Relaxed structures: Pnma SnS(100) on R-3c Ga2O3(10-11)

4 cells of SnS(100) on 3 of Ga2O3(10-11), with [001] along [2-31-1]; the film is strained by +3.9% and −3.5% in the plane and +0.1% along its normal. The learned potential PET-MAD placed the film on the substrate, for up to three pairs of terminations. DFT then relaxed up to 6 Å on each side of the interface, with the rest of the substrate held and the rest of the film rigid, and the same atoms of each slab alone.

The interface (54 Ga, 81 O, 32 S and 32 Sn atoms), relaxed in r2SCAN+rVV10:
199
Lattice="-7.4782 -4.6996 0 7.4782 -4.6996 0 0 0 53.76" pbc="T T F"
O -3.947 -4.871 7.031
O 1.039 -4.871 7.031
O 6.024 -4.871 7.031
Ga -2.439 -5.471 7.774
Ga 2.547 -5.471 7.774
Ga 0.054 -0.772 7.774
O -1.2 -6.835 7.882
O 3.785 -6.835 7.882
O 1.293 -2.135 7.882
Ga -4.686 -3.731 8.238
Ga 0.299 -3.731 8.238
Ga 5.285 -3.731 8.238
O 0.962 -8.674 8.521
O -1.531 -3.975 8.521
O 3.455 -3.975 8.521
O -3.278 -6.249 9.337
O 1.707 -6.249 9.337
O -0.786 -1.55 9.337
Ga 0.027 -7.081 9.436
Ga -2.466 -2.381 9.436
Ga 2.52 -2.381 9.436
O -1.404 -8.447 10.001
O -3.897 -3.748 10.001
O 1.088 -3.748 10.001
Ga -2.497 -5.106 10.585
Ga 2.489 -5.106 10.585
Ga -0.004 -0.406 10.585
O -0.738 -5.824 10.777
O 4.247 -5.824 10.777
O 1.755 -1.125 10.777
O 0.776 -8.077 11.243
O -1.717 -3.377 11.243
O 3.269 -3.377 11.243
Ga -4.978 -4.096 11.599
Ga 0.008 -4.096 11.599
Ga 4.993 -4.096 11.599
O -3.5 -5.457 12.12
O 1.485 -5.457 12.12
O -1.008 -0.758 12.12
Ga 0 -6.817 12.493
Ga -2.493 -2.117 12.493
Ga 2.493 -2.117 12.493
O -1.736 -7.562 12.869
O -4.229 -2.862 12.869
O 0.756 -2.862 12.869
O -5.742 -5.071 13.308
O -0.756 -5.071 13.308
O 4.229 -5.071 13.308
Ga -2.493 -5.816 13.683
Ga 2.493 -5.816 13.683
Ga 0 -1.116 13.683
O 0.98 -7.161 14.116
O -1.513 -2.461 14.116
O 3.473 -2.461 14.116
Ga -4.986 -3.806 14.549
Ga 0 -3.806 14.549
Ga 4.986 -3.806 14.549
O -3.249 -4.551 14.924
O 1.736 -4.551 14.924
O 6.722 -4.551 14.924
O -1.736 -6.76 15.363
O 3.249 -6.76 15.363
O 0.756 -2.06 15.363
Ga 0 -7.505 15.738
Ga -2.493 -2.805 15.738
Ga 2.493 -2.805 15.738
O -5.966 -4.15 16.171
O -0.98 -4.15 16.171
O 4.005 -4.15 16.171
Ga -2.493 -5.495 16.604
Ga 2.493 -5.495 16.604
Ga 0 -0.795 16.604
O -4.229 -6.24 16.979
O 0.756 -6.24 16.979
O -1.736 -1.54 16.979
O -0.756 -8.448 17.418
O -3.249 -3.749 17.418
O 1.736 -3.749 17.418
Ga -4.986 -4.494 17.794
Ga 0 -4.494 17.794
Ga 4.986 -4.494 17.794
O -1.513 -5.838 18.226
O 3.473 -5.838 18.226
O 0.98 -1.139 18.226
Ga 0 -7.183 18.659
Ga -2.493 -2.484 18.659
Ga 2.493 -2.484 18.659
O 1.736 -7.928 19.034
O -0.756 -3.229 19.034
O 4.229 -3.229 19.034
O -4.229 -5.437 19.473
O 0.756 -5.437 19.473
O 5.742 -5.437 19.473
Ga -0.004 -1.477 19.841
Ga -2.49 -6.183 19.863
Ga 2.499 -6.162 19.875
O -3.489 -2.817 20.247
O -0.985 -7.527 20.275
O 1.497 -2.83 20.254
Ga -5.02 -4.175 20.679
Ga 0.001 -4.187 20.708
Ga 4.978 -4.185 20.718
O -6.734 -4.922 21.08
O -1.705 -4.944 21.114
O 3.256 -4.915 21.132
O -3.246 -7.172 21.547
O -0.782 -2.48 21.526
O 1.722 -7.138 21.565
Ga -2.522 -3.23 21.823
Ga 2.476 -3.163 21.844
Ga -0.014 -7.897 21.897
O -3.953 -4.556 22.218
O 1.046 -4.507 22.323
O 5.993 -4.544 22.316
Ga -0.032 -1.251 22.798
Ga -2.445 -5.974 22.866
Ga 2.471 -5.925 22.892
O 4.165 -6.738 23.101
O 1.708 -1.929 23.066
O -0.757 -6.705 23.183
O -6.687 -4.241 23.627
O -1.689 -4.26 23.731
Ga -4.918 -4.965 23.763
O 3.387 -4.352 23.804
Ga 5.201 -4.777 24.016
Ga 0.12 -4.711 23.956
O -3.614 -6.291 24.305
O -1.112 -1.57 24.342
O 1.297 -6.143 24.474
Ga -2.676 -2.908 24.67
Ga 0.151 -7.646 24.844
Ga 2.733 -2.97 24.893
O -4.296 -3.81 25.056
O 0.915 -3.465 25.105
O -1.583 -8.298 25.282
Sn -0.08 -2.099 26.564
S -2.826 -1.889 26.705
S 0.81 -7.882 27.139
Sn 1.727 -5.359 27.089
S 3.203 -2.644 27.118
Sn -4.147 -4.288 27.156
S -0.773 -4.53 27.357
Sn 5.524 -3.899 27.425
S 0.165 -1.338 29.701
S 2.071 -4.965 29.825
S -1.643 -7.069 29.889
Sn -1.051 -4.533 29.982
S -3.489 -3.576 29.965
Sn 2.479 -2.385 30.096
Sn 0.616 -8.219 30.291
Sn 4.446 -5.86 30.428
Sn 0.913 -5.651 32.676
Sn -4.695 -4.476 32.676
Sn 4.653 -3.301 32.676
Sn -0.956 -2.126 32.676
S -0.393 -8.937 33.035
S 3.346 -6.587 33.035
S -2.263 -5.412 33.035
S 1.476 -3.062 33.035
S 0.54 -5.997 35.259
S -5.068 -4.822 35.259
S 4.279 -3.647 35.259
S -1.329 -2.472 35.259
Sn -0.02 -8.585 35.619
Sn 3.72 -6.235 35.619
Sn -1.889 -5.06 35.619
Sn 1.85 -2.71 35.619
Sn -1.859 -7.414 38.263
Sn 1.88 -5.064 38.263
Sn -3.729 -3.889 38.263
Sn 0.01 -1.54 38.263
S 1.319 -7.647 38.629
S -4.29 -6.472 38.629
S 5.058 -5.297 38.629
S -0.551 -4.122 38.629
S -1.487 -7.065 40.846
S 2.252 -4.715 40.846
S -3.356 -3.54 40.846
S 0.383 -1.19 40.846
Sn 0.944 -8.006 41.212
Sn 4.683 -5.656 41.212
Sn -0.925 -4.481 41.212
Sn 2.814 -2.131 41.212
Sn 0.891 -5.747 43.884
Sn -4.717 -4.572 43.884
Sn 4.63 -3.397 43.884
Sn -0.978 -2.222 43.884
S -0.408 -9.024 44.247
S 3.331 -6.674 44.247
S -2.277 -5.499 44.247
S 1.462 -3.149 44.247
S 0.516 -6.106 46.428
S -5.093 -4.931 46.428
S 4.255 -3.756 46.428
S -1.353 -2.581 46.428
Sn -0.063 -8.686 46.809
Sn 3.676 -6.337 46.809
Sn -1.933 -5.162 46.809
Sn 1.806 -2.812 46.809

The strained slab of Pnma SnS(100) alone (32 S and 32 Sn atoms), relaxed in r2SCAN+rVV10:
64
Lattice="-7.4782 -4.6996 0 7.4782 -4.6996 0 0 0 33.6" pbc="T T F"
Sn -1.801 -7.312 6.94
Sn 1.938 -4.962 6.94
Sn -3.671 -3.787 6.941
Sn 0.069 -1.437 6.939
S 1.354 -7.536 7.316
S -4.255 -6.362 7.316
S 5.093 -5.186 7.317
S -0.516 -4.011 7.316
S -1.459 -6.96 9.485
S 2.279 -4.61 9.486
S -3.328 -3.436 9.486
S 0.41 -1.086 9.485
Sn 0.983 -7.894 9.866
Sn 4.721 -5.544 9.867
Sn -0.887 -4.369 9.867
Sn 2.852 -2.019 9.866
Sn 0.929 -5.615 12.538
Sn -4.68 -4.44 12.538
Sn 4.668 -3.265 12.538
Sn -0.941 -2.09 12.538
S -0.378 -8.901 12.897
S 3.361 -6.551 12.897
S -2.248 -5.376 12.897
S 1.492 -3.027 12.897
S 0.556 -5.961 15.122
S -5.053 -4.786 15.122
S 4.295 -3.611 15.122
S -1.314 -2.437 15.122
Sn -0.004 -8.549 15.482
Sn 3.735 -6.199 15.482
Sn -1.874 -5.024 15.482
Sn 1.865 -2.674 15.482
Sn -1.844 -7.378 18.125
Sn 1.895 -5.029 18.125
Sn -3.713 -3.854 18.125
Sn 0.026 -1.504 18.125
S 1.334 -7.611 18.491
S -4.275 -6.436 18.491
S 5.073 -5.261 18.491
S -0.535 -4.087 18.491
S -1.471 -7.029 20.708
S 2.268 -4.679 20.708
S -3.341 -3.504 20.708
S 0.398 -1.154 20.708
Sn 0.96 -7.97 21.075
Sn 4.699 -5.62 21.075
Sn -0.91 -4.445 21.075
Sn 2.829 -2.096 21.075
Sn 0.907 -5.711 23.746
Sn -4.702 -4.536 23.746
Sn 4.646 -3.361 23.746
Sn -0.963 -2.186 23.746
S -0.393 -8.988 24.11
S 3.346 -6.638 24.11
S -2.262 -5.463 24.11
S 1.477 -3.114 24.11
S 0.531 -6.07 26.29
S -5.077 -4.895 26.29
S 4.271 -3.72 26.29
S -1.338 -2.545 26.29
Sn -0.048 -8.65 26.671
Sn 3.691 -6.301 26.671
Sn -1.918 -5.126 26.671
Sn 1.821 -2.776 26.671
